Relaxed structures from a DFT study of one HF molecule in hydrogenated amorphous silicon carbonitride (SiCN:H) with 39% H (modelled as Si36N22C28H54)

They can include metastable forms, forms that only their symmetry keeps from distorting, and reference structures, such as a clean host or a free molecule. Many lattices were held, and may come from another functional. Learned potentials proposed many of the starting structures, and made any amorphous part.

A cell of the film with one added HF (28 C, 1 F, 55 H, 22 N and 36 Si atoms), relaxed in r2SCAN+rVV10:
142
Lattice="11.2505 -0.0813 -0.3651 -0.0861 11.3931 0.3412 -0.3669 0.3356 11.7494" pbc="T T T"
Si 7.019 0.387 -0.088
H 9.175 2.803 0.07
C 9.458 3.865 0.08
Si 10.949 8.021 0.12
H 3.539 0.797 0.231
H 6.005 1.406 0.298
H 0.14 5.865 0.3
Si 3.997 6.309 0.335
Si 2.509 8.663 0.344
Si 5.408 8.99 0.367
H 9.235 9.571 0.429
N 9.455 8.621 0.704
Si 8.136 7.493 0.929
N 0.976 9.252 0.862
N 2.603 7.083 1.025
H 9.547 4.18 1.12
N -0.032 6.464 1.108
N 3.895 9.414 1.156
H 6.024 5.16 1.279
C 5.17 5.687 1.718
C 6.595 8.347 1.655
H 8.832 11.147 1.699
C 7.756 11.304 1.838
H 9.647 6.198 2.036
Si 1.338 6.686 2.139
H 7.756 0.779 2.165
H 4.585 4.946 2.281
N 8.716 6.546 2.289
Si 0.905 9.544 2.551
Si 5.706 7.11 2.823
H 9.275 9.336 2.803
Si 7.074 9.816 2.762
H -0.097 10.603 2.777
Si 3.919 9.329 2.929
H 10.995 4.578 3.005
N 0.534 7.951 3.116
H 1.932 1.139 3.287
N 2.131 5.677 3.263
H 4.132 2.944 3.382
N 2.38 9.94 3.382
H 5.249 11.375 3.363
H 9.659 1.029 3.556
H 9.382 4.181 3.577
N 4.194 7.675 3.56
C 5.407 10.303 3.553
H 1.773 4.811 3.662
C 8.592 9.214 3.666
Si 8.603 7.36 3.845
C 10.444 4.18 3.859
H 10.738 3.138 3.993
N 6.881 6.999 4.215
C 1.813 0.906 4.35
H 5.257 1.998 4.391
C 4.405 2.691 4.415
Si 3.065 6.615 4.425
C 9.328 0.623 4.517
H 6.062 4.754 4.539
H 8.267 0.874 4.648
H 0.811 1.249 4.636
H 5.442 10.162 4.644
H 6.778 6.088 4.672
Si 0.323 7.982 4.829
Si 1.783 10.498 4.93
Si 9.511 10.165 4.964
C 10.017 6.968 5.113
H 9.878 1.142 5.313
Si 2.948 1.974 5.309
Si 4.949 4.222 5.346
H 6.36 7.791 5.265
C 0.077 9.809 5.323
Si 10.524 5.189 5.429
N 1.917 7.495 5.394
N 1.893 3.304 5.533
N 3.662 5.406 5.545
H 0.969 2.972 5.798
F 5.974 8.351 6.083
H 8.302 4.45 6.154
Si 2.317 4.652 6.481
C 9.308 4.448 6.598
H 7.913 9.253 6.589
C 8.991 9.481 6.626
C 2.427 10.011 6.611
N 0.76 5.301 6.71
H 5.018 10.787 6.723
H 6.392 2.922 6.774
H 9.577 3.399 6.797
Si 9.89 7.838 6.85
N 3.497 1.38 6.878
C 5.58 3.636 7.005
H 6.827 5.986 7.048
Si 2.132 8.115 6.99
Si 0.622 10.003 7.147
H 0.687 6.016 7.441
Si 3.718 11.027 7.405
H 8.925 0.575 7.575
H 4.265 7.485 7.616
C 0.432 8.236 7.803
Si 4.199 2.694 7.855
H 6.16 8.444 7.891
C 3.024 4.168 8.134
Si 6.367 4.992 8.059
Si 9.312 10.563 8.104
N 9.032 7.019 8.157
C 3.332 7.448 8.201
Si 9.258 5.277 8.263
H 6.408 11.183 8.448
H 2.136 3.834 8.697
C -0.066 10.686 8.748
N 6.044 8.601 8.9
H 6.028 1.78 9.027
H 10.544 4.99 8.975
H 8.005 3.419 9.121
C 7.824 4.504 9.128
Si 3.61 5.716 9.06
N 3.804 10.472 9.052
N 5.347 5.832 9.18
H 0.266 11.639 9.173
C 4.973 1.871 9.313
Si 0.454 8.97 9.522
Si 6.616 10.142 9.484
Si 3.52 8.766 9.555
C 8.43 9.796 9.556
Si 8.855 7.939 9.667
Si 5.932 7.267 10.003
H 4.946 2.57 10.159
N 10.527 8.144 10.183
Si 4.233 11.629 10.286
N 1.978 8.946 10.366
H 8.951 10.279 10.39
H 2.467 1.709 10.46
H 7.634 1.389 10.754
C 3.007 5.408 10.821
Si 7.727 5.084 10.9
H 1.91 5.379 10.87
C 7.632 7.001 10.895
C 2.863 0.823 10.977
H 3.355 4.381 11.013
C 4.522 7.948 11.002
C 5.72 10.732 11.076
H 10.07 4.274 11.348
H 1.951 11.511 11.423
H 6.474 4.583 11.528

A cell of the film with one added HF (28 C, 1 F, 55 H, 22 N and 36 Si atoms), relaxed in r2SCAN+rVV10:
142
Lattice="11.2505 -0.0813 -0.3651 -0.0861 11.3931 0.3412 -0.3669 0.3356 11.7494" pbc="T T T"
Si 7.018 0.381 -0.086
H 9.224 2.79 0.025
C 9.488 3.856 0.053
Si 10.935 7.996 0.125
H 3.527 0.765 0.232
H 5.981 1.376 0.303
H 0.15 5.853 0.298
Si 3.983 6.312 0.34
Si 2.515 8.673 0.348
Si 5.412 8.986 0.368
H 9.265 9.576 0.415
N 9.453 8.618 0.692
Si 8.131 7.493 0.927
N 0.963 9.276 0.863
N 2.593 7.101 1.037
H 9.582 4.153 1.098
N -0.026 6.451 1.106
N 3.899 9.416 1.165
H 6.008 5.168 1.264
C 6.593 8.333 1.643
C 5.153 5.691 1.71
H 8.83 11.148 1.676
C 7.754 11.289 1.835
H 9.628 6.177 2.043
Si 1.338 6.671 2.146
H 7.752 0.76 2.167
H 4.578 4.938 2.269
N 8.704 6.55 2.28
Si 0.91 9.531 2.582
Si 5.726 7.084 2.848
H 9.31 9.332 2.789
Si 7.093 9.788 2.757
H -0.083 10.598 2.785
Si 3.933 9.304 2.941
H 11.001 4.562 3.006
N 0.531 7.938 3.111
H 1.997 1.103 3.263
N 2.132 5.663 3.264
H 4.164 2.967 3.373
N 2.392 9.913 3.392
H 5.271 11.349 3.379
H 9.683 1.025 3.544
H 9.38 4.18 3.571
N 4.203 7.66 3.592
C 8.624 9.204 3.646
C 5.426 10.275 3.564
H 1.781 4.79 3.654
C 10.441 4.171 3.857
Si 8.574 7.339 3.852
H 10.728 3.127 3.996
N 6.893 6.969 4.156
C 1.858 0.895 4.329
H 5.299 2.033 4.376
C 4.438 2.715 4.406
Si 3.06 6.6 4.433
C 9.35 0.623 4.506
H 8.293 0.888 4.64
H 0.856 1.258 4.587
H 6.067 4.887 4.582
H 5.459 10.146 4.656
Si 0.311 7.97 4.829
Si 9.52 10.162 4.943
Si 1.795 10.489 4.934
H 6.508 6.938 5.095
C 10.014 6.96 5.113
H 9.91 1.133 5.302
Si 2.989 1.971 5.289
Si 4.976 4.257 5.337
C 0.084 9.804 5.318
Si 10.516 5.178 5.427
N 1.903 7.481 5.394
N 1.913 3.283 5.531
N 3.651 5.406 5.564
H 0.991 2.938 5.789
H 8.274 4.526 6.12
Si 2.316 4.632 6.485
C 9.271 4.463 6.58
H 7.904 9.261 6.558
C 8.985 9.476 6.608
C 2.428 9.995 6.614
N 0.752 5.27 6.712
H 5.021 10.712 6.723
H 6.409 2.948 6.775
H 9.488 3.399 6.767
Si 9.886 7.829 6.841
N 3.543 1.362 6.855
C 5.585 3.648 7.004
Si 2.113 8.096 6.991
H 6.769 6.036 7.078
Si 0.621 9.998 7.143
Si 3.723 11.008 7.404
H 0.673 5.96 7.465
H 8.909 0.564 7.565
H 4.254 7.469 7.644
Si 4.217 2.687 7.846
C 0.422 8.231 7.803
H 6.375 8.369 7.959
C 3.022 4.146 8.139
Si 6.347 4.996 8.073
Si 9.301 10.556 8.098
N 9.021 7.021 8.153
C 3.31 7.434 8.21
Si 9.244 5.276 8.25
H 6.395 11.163 8.442
H 2.138 3.798 8.7
C -0.076 10.681 8.735
N 6.027 8.579 8.895
H 6.043 1.764 9.014
H 10.534 4.988 8.952
H 7.988 3.424 9.104
C 7.815 4.511 9.124
Si 3.589 5.697 9.074
N 3.805 10.463 9.051
N 5.325 5.816 9.208
H 0.232 11.635 9.174
C 4.989 1.86 9.302
Si 0.442 8.972 9.518
C 8.419 9.779 9.541
Si 6.612 10.132 9.486
Si 3.502 8.763 9.557
Si 8.852 7.934 9.669
Si 5.921 7.25 10.024
H 4.967 2.559 10.149
N 10.526 8.14 10.186
Si 4.243 11.625 10.28
N 1.964 8.959 10.372
H 8.937 10.281 10.364
H 2.481 1.716 10.463
H 7.617 1.399 10.756
C 2.968 5.417 10.83
Si 7.739 5.075 10.903
H 1.87 5.413 10.87
C 7.63 6.992 10.894
C 2.871 0.819 10.964
H 3.29 4.385 11.037
C 4.508 7.952 10.998
C 5.721 10.722 11.07
H 10.096 4.282 11.315
H 1.955 11.509 11.37
F 10.506 11.59 11.385
H 6.495 4.567 11.542
H -0.131 10.958 12.035

A cell of the film with one added HF (28 C, 1 F, 55 H, 22 N and 36 Si atoms), relaxed in r2SCAN+rVV10:
142
Lattice="11.2505 -0.0813 -0.3651 -0.0861 11.3931 0.3412 -0.3669 0.3356 11.7494" pbc="T T T"
Si 7.013 0.377 -0.083
H 9.247 2.792 -0.006
C 9.528 3.855 -0.003
Si 10.942 8.017 0.124
H 3.537 0.803 0.216
H 5.991 1.389 0.293
H 0.105 5.846 0.325
Si 3.974 6.308 0.34
Si 2.496 8.668 0.353
Si 5.4 8.98 0.369
H 9.235 9.573 0.518
N 9.442 8.599 0.703
Si 8.112 7.488 0.913
N 0.961 9.256 0.866
H 9.68 4.146 1.035
N 2.584 7.091 1.031
N -0.049 6.463 1.122
N 3.891 9.408 1.166
H 5.994 5.165 1.265
C 6.587 8.328 1.645
C 5.141 5.696 1.704
H 8.823 11.159 1.71
C 7.742 11.29 1.844
H 9.674 6.261 2.008
Si 1.328 6.684 2.147
H 7.726 0.766 2.169
H 4.579 4.937 2.267
N 8.708 6.509 2.28
H 8.035 5.103 2.465
F 7.653 4.179 2.575
Si 0.903 9.541 2.559
Si 5.707 7.084 2.849
H 9.319 9.342 2.793
Si 7.084 9.784 2.761
H -0.09 10.608 2.787
Si 3.921 9.305 2.941
H 10.943 4.673 2.982
N 0.518 7.951 3.119
H 1.999 1.107 3.266
N 2.118 5.671 3.267
H 4.156 2.982 3.369
N 2.381 9.918 3.39
H 5.269 11.345 3.39
H 9.666 1.045 3.551
H 9.46 3.98 3.626
N 4.192 7.66 3.596
C 8.626 9.206 3.642
C 5.419 10.269 3.567
H 1.749 4.806 3.657
H 11.005 3.202 3.944
C 10.515 4.172 3.853
Si 8.578 7.351 3.869
N 6.896 6.978 4.142
C 1.859 0.899 4.332
H 5.308 2.058 4.357
C 4.436 2.724 4.399
Si 3.047 6.6 4.437
C 9.334 0.63 4.508
H 8.277 0.894 4.64
H 0.86 1.267 4.593
H 6.047 4.907 4.581
H 5.452 10.131 4.658
Si 0.308 7.982 4.832
Si 9.515 10.172 4.947
Si 1.788 10.493 4.933
H 6.536 6.817 5.077
C 10.013 6.962 5.117
H 9.89 1.141 5.305
Si 3 1.969 5.291
Si 4.968 4.264 5.332
C 0.076 9.814 5.328
Si 10.53 5.176 5.423
N 1.895 7.487 5.398
N 1.92 3.269 5.562
N 3.639 5.408 5.569
H 1.011 2.912 5.85
H 8.28 4.526 6.089
Si 2.318 4.631 6.497
C 9.271 4.464 6.563
H 7.897 9.264 6.563
C 8.978 9.48 6.612
C 2.423 9.997 6.617
N 0.756 5.275 6.725
H 5.023 10.691 6.725
H 6.409 2.956 6.76
H 9.483 3.4 6.752
Si 9.883 7.832 6.845
N 3.558 1.354 6.854
C 5.582 3.65 6.998
Si 2.108 8.097 6.995
H 6.762 6.041 7.069
Si 0.619 10.002 7.149
Si 3.726 11.001 7.404
H 0.676 5.961 7.48
H 8.904 0.567 7.575
H 4.249 7.468 7.642
Si 4.223 2.683 7.845
C 0.416 8.236 7.808
H 6.38 8.368 7.957
C 3.026 4.142 8.147
Si 6.342 4.997 8.064
Si 9.296 10.558 8.102
Si 9.239 5.275 8.234
N 9.014 7.021 8.151
C 3.307 7.432 8.211
H 6.398 11.16 8.446
H 2.144 3.792 8.709
C -0.082 10.684 8.747
H 10.531 4.986 8.932
N 6.038 8.575 8.896
H 6.042 1.757 9.02
H 7.98 3.423 9.084
C 7.812 4.511 9.109
Si 3.588 5.694 9.076
N 3.806 10.456 9.052
N 5.324 5.815 9.204
H 0.24 11.64 9.173
C 4.987 1.856 9.305
Si 0.439 8.971 9.526
Si 6.607 10.129 9.492
Si 3.494 8.758 9.56
C 8.42 9.781 9.553
Si 8.85 7.927 9.671
Si 5.916 7.246 10.022
H 4.964 2.557 10.15
N 10.52 8.134 10.187
Si 4.235 11.621 10.281
H 2.468 1.703 10.44
N 1.961 8.951 10.373
H 8.932 10.258 10.395
H 7.631 1.374 10.758
C 2.967 5.413 10.829
Si 7.741 5.062 10.893
H 1.869 5.408 10.869
C 7.625 6.983 10.894
C 2.863 0.82 10.965
H 3.292 4.381 11.038
C 4.505 7.948 10.996
C 5.714 10.719 11.076
H 10.105 4.273 11.199
H 1.95 11.51 11.414
H 6.505 4.55 11.535

A cell of the film with one added HF (28 C, 1 F, 55 H, 22 N and 36 Si atoms), relaxed in r2SCAN+rVV10:
142
Lattice="11.2505 -0.0813 -0.3651 -0.0861 11.3931 0.3412 -0.3669 0.3356 11.7494" pbc="T T T"
Si 7.015 0.375 -0.088
H 9.208 2.795 0.04
C 9.484 3.858 0.061
Si 10.942 8.027 0.11
H 3.526 0.838 0.204
H 6 1.396 0.283
H 0.139 5.865 0.297
Si 3.996 6.286 0.334
Si 2.513 8.644 0.352
Si 5.412 8.975 0.366
H 9.236 9.591 0.446
N 9.45 8.63 0.683
Si 8.137 7.495 0.924
N 0.981 9.239 0.863
N 2.607 7.065 1.049
H 9.565 4.161 1.105
N -0.044 6.471 1.097
H 6.066 5.215 1.225
N 3.9 9.393 1.162
C 6.598 8.332 1.642
C 5.192 5.685 1.693
H 8.82 11.157 1.713
F 2.646 3.626 1.788
C 7.739 11.292 1.844
H 9.64 6.196 2.037
Si 1.312 6.709 2.133
H 7.721 0.764 2.173
H 4.677 4.877 2.23
N 8.713 6.555 2.279
H 2.536 4.411 2.382
Si 0.909 9.54 2.551
Si 5.738 7.076 2.841
H 9.309 9.337 2.791
Si 7.086 9.783 2.762
H -0.078 10.611 2.775
Si 3.929 9.294 2.933
H 10.926 4.563 2.963
N 0.513 7.951 3.117
H 2.032 1.117 3.252
N 2.088 5.648 3.265
H 4.197 2.913 3.372
N 2.388 9.899 3.386
H 5.258 11.335 3.394
H 9.678 1.032 3.546
H 9.355 4.145 3.609
N 4.207 7.641 3.58
C 8.624 9.208 3.648
C 5.418 10.259 3.569
H 1.509 5.02 3.832
C 10.427 4.17 3.851
Si 8.578 7.343 3.851
H 10.754 3.137 3.981
N 6.898 6.969 4.154
C 1.871 0.894 4.313
H 5.315 2.01 4.43
C 4.457 2.696 4.416
Si 3.072 6.606 4.434
C 9.349 0.628 4.509
H 8.292 0.893 4.646
H 0.869 1.264 4.556
H 6.072 4.884 4.585
H 5.449 10.12 4.66
Si 0.307 7.983 4.83
Si 9.521 10.168 4.944
Si 1.797 10.492 4.923
H 6.515 6.922 5.093
C 10.015 6.964 5.114
H 9.912 1.139 5.301
Si 2.995 1.965 5.285
Si 4.982 4.244 5.332
C 0.084 9.813 5.322
Si 10.515 5.181 5.422
N 1.902 7.473 5.384
N 1.912 3.27 5.538
N 3.65 5.395 5.548
H 0.998 2.916 5.812
H 8.278 4.518 6.12
Si 2.319 4.621 6.483
C 9.277 4.461 6.577
H 7.907 9.265 6.563
C 8.989 9.48 6.61
C 2.433 9.991 6.605
N 0.757 5.271 6.698
H 5.026 10.705 6.728
H 6.412 2.941 6.773
H 9.5 3.399 6.765
Si 9.889 7.83 6.841
N 3.542 1.354 6.857
C 5.588 3.641 7.005
Si 2.12 8.094 6.983
H 6.78 6.024 7.066
Si 0.629 9.997 7.141
H 0.684 5.975 7.438
Si 3.725 11.002 7.404
H 8.924 0.571 7.566
H 4.264 7.47 7.632
Si 4.218 2.679 7.845
C 0.428 8.23 7.798
H 6.381 8.373 7.954
C 3.028 4.145 8.133
Si 6.355 4.99 8.068
N 9.02 7.022 8.148
Si 9.31 10.559 8.095
Si 9.251 5.278 8.246
C 3.321 7.43 8.198
H 6.396 11.17 8.445
H 2.147 3.801 8.701
C -0.067 10.679 8.739
H 10.542 4.994 8.946
N 6.04 8.581 8.893
H 6.032 1.769 9.043
H 7.997 3.422 9.1
C 7.824 4.509 9.119
Si 3.599 5.694 9.066
N 3.802 10.453 9.051
N 5.336 5.817 9.197
H 0.26 11.633 9.165
C 4.973 1.857 9.313
Si 0.451 8.964 9.518
C 8.423 9.788 9.541
Si 6.609 10.136 9.487
Si 3.505 8.75 9.556
Si 8.854 7.933 9.665
Si 5.928 7.248 10.019
H 4.929 2.557 10.158
N 10.524 8.141 10.174
Si 4.226 11.617 10.285
H 2.438 1.669 10.42
N 1.97 8.927 10.372
H 8.937 10.268 10.38
H 7.639 1.366 10.755
C 2.979 5.413 10.811
Si 7.743 5.075 10.898
H 1.882 5.42 10.866
C 7.636 6.992 10.891
C 2.854 0.81 10.966
H 3.28 4.38 11.035
C 4.515 7.942 10.995
C 5.715 10.719 11.072
H 10.1 4.276 11.339
H 1.955 11.49 11.445
H 6.497 4.565 11.528

A cell of the film with one added HF (28 C, 1 F, 55 H, 22 N and 36 Si atoms), relaxed in r2SCAN+rVV10:
142
Lattice="11.2505 -0.0813 -0.3651 -0.0861 11.3931 0.3412 -0.3669 0.3356 11.7494" pbc="T T T"
Si 7.005 0.376 -0.08
H 9.083 2.809 0.043
C 9.413 3.858 0.083
Si 10.932 8.023 0.125
H 3.516 0.815 0.214
H 5.99 1.4 0.291
H 0.152 5.881 0.282
Si 3.974 6.308 0.341
Si 2.489 8.667 0.355
Si 5.392 8.984 0.374
H 9.236 9.59 0.477
N 9.435 8.62 0.69
Si 8.116 7.498 0.936
N 0.956 9.253 0.867
N 2.584 7.087 1.032
H 9.466 4.199 1.121
N -0.047 6.458 1.1
H 10.564 2.548 1.159
N 3.882 9.41 1.167
H 6 5.166 1.281
F 11.09 1.9 1.595
C 6.576 8.335 1.649
C 5.141 5.691 1.715
H 8.813 11.162 1.72
C 7.731 11.294 1.849
H 9.633 6.218 2.048
Si 1.318 6.682 2.143
H 7.715 0.763 2.182
H 4.561 4.941 2.273
N 8.695 6.552 2.287
Si 0.887 9.54 2.559
H 9.293 9.338 2.801
Si 7.07 9.787 2.769
H -0.11 10.597 2.792
Si 5.706 7.087 2.854
Si 3.907 9.306 2.942
H 10.965 4.6 3.012
N 0.51 7.944 3.116
H 1.966 1.111 3.268
N 2.106 5.669 3.266
H 4.138 2.966 3.376
N 2.367 9.915 3.391
H 5.247 11.349 3.386
H 9.686 1.032 3.558
H 9.355 4.183 3.592
H 1.762 4.788 3.643
N 4.183 7.66 3.595
C 5.402 10.274 3.57
C 8.604 9.208 3.656
C 10.421 4.185 3.863
Si 8.558 7.343 3.86
H 10.729 3.144 3.976
N 6.876 6.971 4.159
C 1.837 0.897 4.334
H 5.276 2.032 4.377
C 4.417 2.715 4.408
Si 3.036 6.601 4.434
C 9.333 0.63 4.513
H 8.275 0.896 4.635
H 0.835 1.26 4.587
H 6.047 4.887 4.581
H 5.432 10.144 4.661
Si 0.294 7.977 4.829
Si 1.773 10.493 4.931
Si 9.502 10.171 4.95
H 6.493 6.926 5.098
C 9.996 6.966 5.121
H 9.884 1.136 5.317
Si 2.966 1.97 5.291
Si 4.955 4.257 5.335
C 0.064 9.809 5.329
Si 10.501 5.185 5.434
N 1.884 7.483 5.399
N 1.894 3.283 5.537
N 3.632 5.407 5.564
H 0.967 2.942 5.781
H 8.264 4.516 6.134
Si 2.299 4.633 6.487
C 9.263 4.464 6.592
H 7.886 9.267 6.568
C 8.967 9.482 6.617
C 2.411 9.998 6.615
N 0.737 5.275 6.72
H 5.007 10.713 6.728
H 6.394 2.95 6.77
H 9.489 3.402 6.78
Si 9.872 7.834 6.846
N 3.527 1.363 6.859
C 5.57 3.648 7.003
Si 2.098 8.1 6.993
H 6.765 6.033 7.069
Si 0.606 10.001 7.147
Si 3.706 11.009 7.405
H 0.664 5.975 7.464
H 8.897 0.573 7.575
H 4.24 7.475 7.642
Si 4.202 2.687 7.846
C 0.406 8.235 7.81
H 6.375 8.38 7.956
C 3.01 4.149 8.139
Si 6.332 4.999 8.065
Si 9.288 10.563 8.101
N 9.003 7.026 8.158
C 3.298 7.437 8.21
Si 9.23 5.283 8.258
H 6.386 11.174 8.449
H 2.128 3.802 8.704
C -0.09 10.685 8.745
H 0.322 0.248 8.828
N 6.028 8.587 8.892
H 6.023 1.768 9.028
H 10.513 4.993 8.975
H 7.968 3.427 9.107
C 7.797 4.514 9.126
Si 3.578 5.701 9.071
N 3.792 10.461 9.053
N 5.316 5.825 9.2
C 4.967 1.862 9.309
Si 0.429 8.973 9.526
Si 6.597 10.141 9.492
Si 3.481 8.762 9.561
C 8.409 9.791 9.552
Si 8.841 7.938 9.675
Si 5.905 7.261 10.018
H 4.936 2.562 10.154
N 10.51 8.14 10.186
Si 4.219 11.625 10.284
H 2.446 1.698 10.433
N 1.95 8.951 10.374
H 8.923 10.27 10.392
H 7.625 1.375 10.763
C 2.969 5.411 10.828
Si 7.687 5.095 10.892
H 1.871 5.4 10.874
C 7.612 6.999 10.898
C 2.846 0.821 10.964
H 3.298 4.38 11.03
C 4.497 7.954 10.996
C 5.702 10.726 11.077
H 10.025 4.275 11.351
H 1.935 11.51 11.422
H 6.449 4.578 11.531

A cell of the film with one added HF (28 C, 1 F, 55 H, 22 N and 36 Si atoms), relaxed in r2SCAN+rVV10:
142
Lattice="11.2505 -0.0813 -0.3651 -0.0861 11.3931 0.3412 -0.3669 0.3356 11.7494" pbc="T T T"
Si 7.035 0.347 -0.094
H 9.272 2.761 -0.023
C 9.551 3.824 -0.016
Si 10.965 7.987 0.112
H 3.558 0.767 0.206
H 6.011 1.358 0.281
H 0.129 5.816 0.313
Si 3.997 6.278 0.33
Si 2.519 8.638 0.341
Si 5.423 8.95 0.358
H 9.257 9.543 0.507
N 9.464 8.569 0.692
Si 8.135 7.457 0.902
N 0.984 9.226 0.854
H 9.699 4.112 1.023
N 2.607 7.061 1.02
N -0.026 6.434 1.11
N 3.914 9.377 1.155
H 6.016 5.134 1.257
C 6.609 8.297 1.635
C 5.164 5.665 1.694
H 8.845 11.131 1.7
C 7.763 11.262 1.833
H 9.695 6.233 1.999
Si 1.35 6.655 2.136
H 7.746 0.737 2.158
H 4.599 4.909 2.258
N 8.729 6.478 2.271
H 8.058 5.069 2.472
Si 0.925 9.511 2.547
F 7.676 4.148 2.593
Si 5.729 7.054 2.839
H 9.341 9.313 2.782
Si 7.106 9.754 2.75
H -0.068 10.579 2.775
Si 3.943 9.274 2.93
H 10.92 4.703 2.959
N 0.539 7.922 3.107
H 2.029 1.075 3.254
N 2.139 5.641 3.255
H 4.171 2.955 3.359
N 2.403 9.887 3.378
H 5.29 11.314 3.378
H 9.696 1.017 3.539
H 9.502 3.908 3.627
H 1.762 4.779 3.646
N 4.213 7.629 3.585
C 8.649 9.178 3.631
C 5.44 10.238 3.556
C 10.55 4.157 3.83
Si 8.6 7.323 3.858
N 6.918 6.952 4.133
H -0.144 3.302 4.249
C 1.885 0.869 4.319
H 5.327 2.03 4.34
C 4.455 2.696 4.387
Si 3.067 6.569 4.426
C 9.362 0.604 4.497
H 8.305 0.87 4.627
H 0.885 1.238 4.575
H 6.068 4.879 4.57
H 5.474 10.101 4.647
Si 0.33 7.953 4.821
Si 9.538 10.144 4.936
Si 1.812 10.463 4.922
H 6.56 6.782 5.067
C 10.035 6.934 5.106
H 9.919 1.114 5.293
Si 3.023 1.937 5.282
Si 4.989 4.234 5.32
C 0.099 9.785 5.317
Si 10.554 5.148 5.408
N 1.917 7.457 5.387
N 1.941 3.234 5.561
N 3.658 5.377 5.558
H 1.036 2.874 5.857
H 8.304 4.497 6.071
C 9.294 4.434 6.547
Si 2.34 4.6 6.489
H 7.92 9.236 6.551
C 9.001 9.452 6.6
C 2.446 9.967 6.605
H 6.431 2.927 6.748
H 9.505 3.37 6.736
N 0.778 5.245 6.714
H 5.047 10.657 6.715
N 3.584 1.322 6.843
Si 9.906 7.803 6.833
C 5.604 3.62 6.986
Si 2.13 8.067 6.984
H 6.784 6.011 7.056
Si 0.642 9.973 7.138
Si 3.751 10.969 7.393
H 0.698 5.931 7.469
H 8.928 0.538 7.566
H 4.271 7.437 7.631
Si 4.246 2.653 7.834
C 0.439 8.207 7.796
H 6.404 8.337 7.946
C 3.05 4.111 8.138
Si 6.365 4.967 8.052
N 9.037 6.991 8.139
Si 9.32 10.529 8.091
Si 9.261 5.244 8.219
C 3.33 7.401 8.2
H 6.42 11.13 8.435
H 2.167 3.762 8.701
C -0.058 10.654 8.736
H 10.554 4.955 8.916
N 6.061 8.545 8.885
H 6.066 1.725 9.008
N 3.829 10.425 9.041
H 8.003 3.393 9.07
C 7.835 4.481 9.095
Si 3.612 5.664 9.066
N 5.348 5.785 9.193
H 0.264 11.61 9.163
C 5.011 1.825 9.293
Si 3.517 8.727 9.549
Si 0.461 8.941 9.515
C 8.443 9.751 9.541
Si 6.63 10.099 9.481
Si 8.873 7.896 9.659
Si 5.94 7.216 10.011
H 4.989 2.526 10.139
N 10.542 8.103 10.175
Si 4.258 11.591 10.27
H 2.494 1.674 10.431
N 1.984 8.921 10.361
H 8.955 10.227 10.384
H 7.652 1.345 10.747
C 2.991 5.382 10.819
Si 7.765 5.032 10.88
H 1.892 5.377 10.857
C 7.648 6.953 10.883
C 2.886 0.789 10.952
H 3.315 4.351 11.027
C 4.528 7.918 10.985
C 5.737 10.689 11.064
H 10.13 4.245 11.189
H 1.972 11.479 11.396
H 6.53 4.518 11.523
